Relaxed surfaces of TiMnRuGa (F-43m)

Miller indices refer to the conventional cell with roughly a = 6.0 Å. A slab's termination, or an adsorbate's site, needn't be the most stable one. Unless it was free, the lattice is the bulk crystal's, which may come from another functional.

A (110) slab (20 Ga, 20 Mn, 20 Ru and 20 Ti atoms), relaxed in r2SCAN+rVV10:
80
Lattice="7.4054 0 0 -2.4685 13.9901 0 0 0 23.251" pbc="T T F"
Ga 3.689 0.006 7.209
Ga 1.196 3.467 7.213
Ga 6.157 7.001 7.209
Ga 3.664 10.462 7.213
Mn 3.642 2.578 7.253
Mn 1.162 6.065 7.298
Mn -1.295 9.573 7.253
Mn 3.631 13.06 7.298
Ti 6.273 1.804 7.37
Ti 3.825 5.376 7.432
Ti 1.336 8.799 7.37
Ti -1.112 12.371 7.432
Ru 1.316 0.95 7.535
Ru 6.272 4.447 7.539
Ru 3.784 7.945 7.535
Ru 1.335 11.442 7.539
Ru 4.929 0.861 9.493
Ti 2.469 1.741 9.516
Mn -0.029 2.588 9.456
Ga 4.902 3.477 9.456
Ru 2.453 4.366 9.466
Ti -0.019 5.241 9.531
Mn 4.923 6.119 9.473
Ga 2.438 6.969 9.475
Ru -0.008 7.856 9.493
Ti 4.938 8.736 9.516
Mn 2.44 9.583 9.456
Ga -0.035 10.472 9.456
Ru 4.921 11.361 9.466
Ti 2.449 12.236 9.531
Mn -0.014 13.114 9.473
Ga 4.906 13.965 9.475
Ru 1.217 0.847 11.625
Ti 6.159 1.715 11.625
Mn 3.705 2.596 11.625
Ga 1.211 3.476 11.625
Ru 6.136 4.346 11.625
Ti 3.672 5.227 11.625
Mn 1.229 6.115 11.625
Ga 6.15 6.964 11.625
Ru 3.685 7.842 11.625
Ti 1.222 8.71 11.625
Mn -1.232 9.591 11.625
Ga 3.68 10.471 11.625
Ru 1.199 11.341 11.625
Ti -1.265 12.222 11.625
Mn 3.698 13.11 11.625
Ga 1.213 13.96 11.625
Ti 2.469 1.741 13.735
Ti -0.019 5.241 13.72
Ti 4.938 8.736 13.735
Ti 2.449 12.236 13.72
Ru 4.929 0.861 13.758
Mn -0.029 2.588 13.795
Ga 4.902 3.477 13.795
Ru 2.453 4.366 13.785
Mn 4.923 6.119 13.778
Ga 2.438 6.969 13.776
Ru -0.008 7.856 13.758
Mn 2.44 9.583 13.795
Ga -0.035 10.472 13.795
Ru 4.921 11.361 13.785
Mn -0.014 13.114 13.778
Ga 4.906 13.965 13.776
Ru 1.316 0.95 15.716
Ru 6.272 4.447 15.712
Ru 3.784 7.945 15.716
Ru 1.335 11.442 15.712
Ti 3.825 5.376 15.819
Ti -1.112 12.371 15.819
Ti 6.273 1.804 15.881
Ti 1.336 8.799 15.881
Ga 3.689 0.006 16.042
Mn 3.642 2.578 15.998
Ga 1.196 3.467 16.038
Mn 1.162 6.065 15.953
Ga 6.157 7.001 16.042
Mn -1.295 9.573 15.998
Ga 3.664 10.462 16.038
Mn 3.631 13.06 15.953

A (111) slab (4 Ga, 4 Mn, 4 Ru and 4 Ti atoms, net moment 0.3 μB), relaxed in r2SCAN+rVV10 with the first 6 atoms held:
16
Lattice="4.2755 0 0 -2.1377 3.7027 0 0 0 27.8198" pbc="T T F"
Ga 2.138 1.234 11.739
Ru 0 2.468 12.608
Ti 0 0 13.475
Mn 2.138 1.234 14.345
Ga 0 2.468 15.234
Ru 0 0 16.127
Mn 0 2.468 7.408
Ga 0 0 8.29
Ru 2.138 1.234 9.141
Ti 0 2.468 9.997
Mn 0 0 10.903
Ti 2.138 1.234 16.973
Mn 0 2.468 17.932
Ga 0 0 18.857
Ru 2.138 1.234 19.417
Ti 0 2.468 20.346

A (100) slab (16 Ga, 16 Mn, 16 Ru and 16 Ti atoms), relaxed in r2SCAN+rVV10 with the first 32 atoms held:
64
Lattice="4.2755 0 0 0 17.1235 0 0 0 25.2976" pbc="T T F"
Ga 0 0.002 10.375
Ti 2.138 2.132 10.382
Ga 0 4.281 10.376
Ti 2.138 6.419 10.378
Ga 0 8.564 10.375
Ti 2.138 10.694 10.382
Ga 0 12.843 10.376
Ti 2.138 14.981 10.378
Mn 2.138 0.005 11.883
Ru 0 2.136 11.89
Mn 2.138 4.266 11.897
Ru 0 6.434 11.878
Mn 2.138 8.567 11.883
Ru 0 10.698 11.89
Mn 2.138 12.828 11.897
Ru 0 14.995 11.878
Ga 2.138 2.137 13.4
Ti 0 4.267 13.408
Ga 2.138 6.416 13.401
Ti 0 8.554 13.403
Ga 2.138 10.699 13.4
Ti 0 12.829 13.408
Ga 2.138 14.978 13.401
Ti 0 17.116 13.403
Ru 2.138 0.007 14.904
Mn 0 2.14 14.909
Ru 2.138 4.271 14.915
Mn 0 6.401 14.922
Ru 2.138 8.569 14.904
Mn 0 10.702 14.909
Ru 2.138 12.833 14.915
Mn 0 14.963 14.922
Ti 0 4.552 7.421
Ga 2.138 6.439 7.415
Ti 0 8.523 7.448
Ti 0 13.114 7.421
Ga 2.138 15.001 7.415
Ti 0 17.085 7.448
Ga 2.138 2.156 7.465
Ga 2.138 10.718 7.465
Mn 0 2.111 8.816
Mn 0 10.673 8.816
Ru 2.138 0.006 8.889
Ru 2.138 4.296 8.866
Mn 0 6.449 8.853
Ru 2.138 8.568 8.889
Ru 2.138 12.858 8.866
Mn 0 15.011 8.853
Ga 0 0.002 16.487
Ti 2.138 2.143 16.485
Ga 0 4.267 16.504
Ti 2.138 6.42 16.515
Ga 0 8.563 16.487
Ti 2.138 10.705 16.485
Ga 0 12.829 16.504
Ti 2.138 14.981 16.515
Ru 0 2.118 17.848
Ru 0 6.428 17.812
Ru 0 10.679 17.848
Ru 0 14.99 17.812
Mn 2.138 4.225 18.246
Mn 2.138 12.786 18.246
Mn 2.138 0.033 18.256
Mn 2.138 8.595 18.256

A (331) slab (16 Ga, 16 Mn, 16 Ru and 16 Ti atoms), relaxed in r2SCAN+rVV10 with the first 24 atoms held:
64
Lattice="4.2755 0 0 0 18.6562 0 0 0 25.4676" pbc="T T F"
Ga 0 0.99 10.823
Ga 2.138 10.318 10.823
Mn 0 8.835 11.16
Mn 2.138 18.163 11.16
Ti 2.138 7.366 11.51
Ti 0 16.694 11.51
Ru 0 5.899 11.862
Ru 2.138 15.228 11.862
Ga 2.138 4.431 12.212
Ga 0 13.759 12.212
Mn 0 2.964 12.564
Mn 2.138 12.292 12.564
Ti 2.138 1.482 12.903
Ti 0 10.811 12.903
Ru 0 0.026 13.264
Ru 2.138 9.354 13.264
Ga 0 7.868 13.599
Ga 2.138 17.196 13.599
Mn 2.138 6.385 13.937
Mn 0 15.713 13.937
Ti 0 4.916 14.286
Ti 2.138 14.244 14.286
Ru 2.138 3.45 14.639
Ru 0 12.778 14.639
Ti 2.138 6.22 7.525
Ti 0 15.548 7.525
Ga 2.138 3.336 7.898
Ga 0 12.665 7.898
Ru 0 4.718 7.985
Ru 2.138 14.046 7.985
Mn 0 1.94 8.302
Mn 2.138 11.268 8.302
Ti 2.138 0.377 8.769
Ti 0 9.705 8.769
Ru 2.138 8.301 9.195
Ru 0 17.63 9.195
Ga 0 6.897 9.331
Ga 2.138 16.225 9.331
Mn 2.138 5.407 9.741
Mn 0 14.736 9.741
Ti 0 3.917 10.184
Ti 2.138 13.245 10.184
Ru 2.138 2.441 10.505
Ru 0 11.769 10.505
Ga 0 2.023 15.007
Ga 2.138 11.351 15.007
Mn 2.138 0.563 15.336
Mn 0 9.891 15.336
Ti 2.138 8.357 15.654
Ti 0 17.685 15.654
Ru 0 6.87 16.014
Ru 2.138 16.199 16.014
Ga 2.138 5.4 16.364
Ga 0 14.728 16.364
Mn 0 4.01 16.828
Mn 2.138 13.338 16.828
Ti 2.138 2.328 17.094
Ti 0 11.656 17.094
Ru 0 0.867 17.271
Ru 2.138 10.195 17.271
Ga 0 8.913 17.8
Ga 2.138 18.242 17.8
Mn 2.138 7.429 18.07
Mn 0 16.757 18.07

A (311) slab (12 Ga, 12 Mn, 12 Ru and 12 Ti atoms), relaxed in r2SCAN+rVV10 with the first 20 atoms held:
48
Lattice="4.2755 0 0 0 14.2062 0 0 0 25.1816" pbc="T T F"
Mn 0 0.006 10.539
Mn 2.138 7.109 10.539
Ga 2.138 4.517 10.996
Ga 0 11.62 10.996
Ru 2.138 1.931 11.453
Ru 0 9.034 11.453
Ti 0 6.45 11.908
Ti 2.138 13.554 11.908
Mn 0 3.856 12.366
Mn 2.138 10.959 12.366
Ga 0 1.289 12.819
Ga 2.138 8.392 12.819
Ru 2.138 5.825 13.272
Ru 0 12.928 13.272
Ti 2.138 3.213 13.733
Ti 0 10.316 13.733
Mn 2.138 0.65 14.185
Mn 0 7.753 14.185
Ga 0 5.16 14.643
Ga 2.138 12.263 14.643
Ga 0 4.019 7.423
Ga 2.138 11.122 7.423
Ru 0 1.573 8.026
Ru 2.138 8.676 8.026
Ti 2.138 6.048 8.325
Ti 0 13.152 8.325
Mn 2.138 3.249 8.579
Mn 0 10.352 8.579
Ga 2.138 0.671 9.102
Ga 0 7.774 9.102
Ru 0 5.226 9.625
Ru 2.138 12.329 9.625
Ti 0 2.584 10.094
Ti 2.138 9.687 10.094
Ru 0 2.558 15.072
Ru 2.138 9.661 15.072
Ti 0 0.054 15.744
Ti 2.138 7.157 15.744
Mn 2.138 4.425 16.071
Mn 0 11.528 16.071
Ga 2.138 1.806 16.555
Ga 0 8.909 16.555
Ru 0 6.299 16.875
Ru 2.138 13.403 16.875
Ti 0 3.734 17.285
Ti 2.138 10.838 17.285
Mn 2.138 5.941 18.315
Mn 0 13.044 18.315
